Relaxed crystal structures

Fe2BeSi (Fm-3m), relaxed in PBE:
{"group": "Fm-3m", "cell": {"a": 5.391}, "sites": [["Be", "4a", 0, 0, 0], ["Si", "4b", 0.5, 0.5, 0.5], ["Fe", "8c", 0.25, 0.25, 0.25]]}
